Relaxed surfaces of Mg2Ir5AlB2 (P4/mbm)

Miller indices refer to the conventional cell with roughly a = 9.5 Å, c = 2.9 Å. A slab's termination, or an adsorbate's site, needn't be the most stable one. Unless it was free, the lattice is the bulk crystal's, which may come from another functional.

A (110) slab with C added as an adsorbate (8 Al, 16 B, 1 C, 40 Ir and 16 Mg atoms), relaxed in RPBE with the first 54 atoms held:
81
Lattice="5.8907 0 0 0 13.4583 0 0 0 27.7783" pbc="T T F"
Al 0 0.159 6.137
Al 2.945 0.159 6.137
Ir 1.473 2.057 6.929
Ir 4.418 2.057 6.929
B 0 3.594 7.008
B 2.945 3.594 7.008
Mg 0 9.92 7.016
Mg 2.945 9.92 7.016
Ir 1.473 5.01 7.139
Ir 4.418 5.01 7.139
Ir 1.473 12.378 7.747
Ir 4.418 12.378 7.747
Ir 1.473 7.558 7.863
Ir 4.418 7.558 7.863
B 0 8.317 9.193
B 2.945 8.317 9.193
Mg 0 0.989 9.279
Mg 2.945 0.989 9.279
Ir 1.473 3.38 9.327
Ir 4.418 3.38 9.327
Ir 1.473 10.052 9.301
Ir 4.418 10.052 9.301
B 0 11.732 9.26
B 2.945 11.732 9.26
Mg 0 5.723 9.477
Mg 2.945 5.723 9.477
Ir 1.473 12.465 10.684
Ir 4.418 12.465 10.684
Ir 1.473 7.725 10.765
Ir 4.418 7.725 10.765
B 0 3.338 10.885
B 2.945 3.338 10.885
Ir 1.473 1.905 11.685
Ir 4.418 1.905 11.685
Ir 1.473 4.776 11.738
Ir 4.418 4.776 11.738
Mg 0 10.064 11.655
Mg 2.945 10.064 11.655
Al 0 13.439 12.625
Al 2.945 13.439 12.625
Al 0 6.71 12.653
Al 2.945 6.71 12.653
Ir 1.473 11.505 13.541
Ir 4.418 11.505 13.541
Mg 0 3.335 13.623
Mg 2.945 3.335 13.623
Ir 1.473 8.634 13.593
Ir 4.418 8.634 13.593
B 0 10.067 14.393
B 2.945 10.067 14.393
Ir 1.473 0.996 14.513
Ir 4.418 0.996 14.513
Ir 1.473 5.736 14.594
Ir 4.418 5.736 14.594
Mg 0 12.438 15.742
Mg 2.945 12.479 15.893
B 2.945 1.631 16.002
B 0 1.69 15.97
Ir 1.482 3.339 16.004
Ir 4.409 3.339 16.004
B 0 5.042 16.013
B 2.945 5.047 16.014
Mg 0 7.707 15.997
Mg 2.945 7.709 15.99
Ir 1.474 10.096 15.974
Ir 4.417 10.096 15.974
Ir 1.417 0.95 17.478
Ir 4.474 0.95 17.478
Ir 1.476 5.668 17.541
Ir 4.415 5.668 17.541
B 0 10.169 17.921
B 2.945 10.181 17.904
Ir 1.439 11.688 18.204
Ir 4.452 11.688 18.204
Mg 2.945 3.286 18.285
Mg 0 3.377 18.282
Ir 1.483 8.698 18.333
Ir 4.408 8.698 18.333
C 0 13.196 18.275
Al 2.945 6.843 19.217
Al 0 6.851 19.207

A (110) slab (8 Al, 16 B, 40 Ir and 16 Mg atoms), relaxed in RPBE with the first 54 atoms held:
80
Lattice="5.8907 0 0 0 13.4583 0 0 0 27.7783" pbc="T T F"
Al 0 0.159 6.137
Al 2.945 0.159 6.137
Ir 1.473 2.057 6.929
Ir 4.418 2.057 6.929
B 0 3.594 7.008
B 2.945 3.594 7.008
Mg 0 9.92 7.016
Mg 2.945 9.92 7.016
Ir 1.473 5.01 7.139
Ir 4.418 5.01 7.139
Ir 1.473 12.378 7.747
Ir 4.418 12.378 7.747
Ir 1.473 7.558 7.863
Ir 4.418 7.558 7.863
B 0 8.317 9.193
B 2.945 8.317 9.193
Mg 0 0.989 9.279
Mg 2.945 0.989 9.279
Ir 1.473 3.38 9.327
Ir 4.418 3.38 9.327
Ir 1.473 10.052 9.301
Ir 4.418 10.052 9.301
B 0 11.732 9.26
B 2.945 11.732 9.26
Mg 0 5.723 9.477
Mg 2.945 5.723 9.477
Ir 1.473 12.465 10.684
Ir 4.418 12.465 10.684
Ir 1.473 7.725 10.765
Ir 4.418 7.725 10.765
B 0 3.338 10.885
B 2.945 3.338 10.885
Ir 1.473 1.905 11.685
Ir 4.418 1.905 11.685
Ir 1.473 4.776 11.738
Ir 4.418 4.776 11.738
Mg 0 10.064 11.655
Mg 2.945 10.064 11.655
Al 0 13.439 12.625
Al 2.945 13.439 12.625
Al 0 6.71 12.653
Al 2.945 6.71 12.653
Ir 1.473 11.505 13.541
Ir 4.418 11.505 13.541
Mg 0 3.335 13.623
Mg 2.945 3.335 13.623
Ir 1.473 8.634 13.593
Ir 4.418 8.634 13.593
B 0 10.067 14.393
B 2.945 10.067 14.393
Ir 1.473 0.996 14.513
Ir 4.418 0.996 14.513
Ir 1.473 5.736 14.594
Ir 4.418 5.736 14.594
Mg 0 12.44 15.802
Mg 2.945 12.46 15.761
Ir 1.474 3.32 15.971
Ir 4.417 3.32 15.971
B 0 5.012 16.02
B 2.945 5.004 16.012
Mg 0 7.734 16.034
Mg 2.945 7.713 15.975
Ir 1.481 10.11 15.958
Ir 4.41 10.11 15.958
B 0 1.595 16.079
B 2.945 1.599 16.075
Ir 1.472 0.82 17.418
Ir 4.419 0.82 17.418
Ir 1.48 5.632 17.542
Ir 4.41 5.632 17.542
B 2.945 10.31 17.855
Ir 1.472 11.764 18.141
Ir 4.418 11.764 18.141
Mg 0 3.197 18.255
Mg 2.945 3.189 18.257
Ir 1.456 8.845 18.385
Ir 4.434 8.845 18.385
B 0 10.388 18.591
Al 0 6.915 19.082
Al 2.945 6.948 19.118

A (110) slab with O added as an adsorbate (8 Al, 16 B, 40 Ir, 16 Mg and 1 O atoms), relaxed in RPBE with the first 54 atoms held:
81
Lattice="5.8907 0 0 0 13.4583 0 0 0 27.7783" pbc="T T F"
Al 0 0.159 6.137
Al 2.945 0.159 6.137
Ir 1.473 2.057 6.929
Ir 4.418 2.057 6.929
B 0 3.594 7.008
B 2.945 3.594 7.008
Mg 0 9.92 7.016
Mg 2.945 9.92 7.016
Ir 1.473 5.01 7.139
Ir 4.418 5.01 7.139
Ir 1.473 12.378 7.747
Ir 4.418 12.378 7.747
Ir 1.473 7.558 7.863
Ir 4.418 7.558 7.863
B 0 8.317 9.193
B 2.945 8.317 9.193
Mg 0 0.989 9.279
Mg 2.945 0.989 9.279
Ir 1.473 3.38 9.327
Ir 4.418 3.38 9.327
Ir 1.473 10.052 9.301
Ir 4.418 10.052 9.301
B 0 11.732 9.26
B 2.945 11.732 9.26
Mg 0 5.723 9.477
Mg 2.945 5.723 9.477
Ir 1.473 12.465 10.684
Ir 4.418 12.465 10.684
Ir 1.473 7.725 10.765
Ir 4.418 7.725 10.765
B 0 3.338 10.885
B 2.945 3.338 10.885
Ir 1.473 1.905 11.685
Ir 4.418 1.905 11.685
Ir 1.473 4.776 11.738
Ir 4.418 4.776 11.738
Mg 0 10.064 11.655
Mg 2.945 10.064 11.655
Al 0 13.439 12.625
Al 2.945 13.439 12.625
Al 0 6.71 12.653
Al 2.945 6.71 12.653
Ir 1.473 11.505 13.541
Ir 4.418 11.505 13.541
Mg 0 3.335 13.623
Mg 2.945 3.335 13.623
Ir 1.473 8.634 13.593
Ir 4.418 8.634 13.593
B 0 10.067 14.393
B 2.945 10.067 14.393
Ir 1.473 0.996 14.513
Ir 4.418 0.996 14.513
Ir 1.473 5.736 14.594
Ir 4.418 5.736 14.594
Mg 2.942 12.449 15.781
Mg 0.003 12.45 15.779
Ir 1.472 10.115 15.926
Ir 4.419 10.116 15.948
Ir 1.473 3.327 15.99
Ir 4.418 3.334 16
Mg 2.953 7.721 15.979
Mg 5.883 7.72 15.976
B 0.007 1.592 16.09
B 2.938 1.591 16.09
B 2.971 5.015 16.053
B 5.865 5.014 16.053
Ir 1.473 0.784 17.422
Ir 4.418 0.787 17.412
Ir 1.472 5.745 17.424
Ir 4.417 5.712 17.641
Ir 1.473 11.685 18.125
Ir 4.415 11.686 18.127
Ir 1.474 8.752 18.239
Mg 2.953 3.24 18.256
Mg 5.883 3.241 18.255
B 5.874 10.231 18.301
Ir 4.416 8.674 18.358
B 2.959 10.234 18.352
Al 0.143 6.803 19.362
Al 2.801 6.798 19.363
O 1.471 6.689 20.557
